Relaxed crystal structures

NbO (Fm-3m), relaxed in r2SCAN:
{"group": "Fm-3m", "cell": {"a": 4.491}, "sites": [["Nb", "4a", 0, 0, 0], ["O", "4b", 0.5, 0.5, 0.5]]}
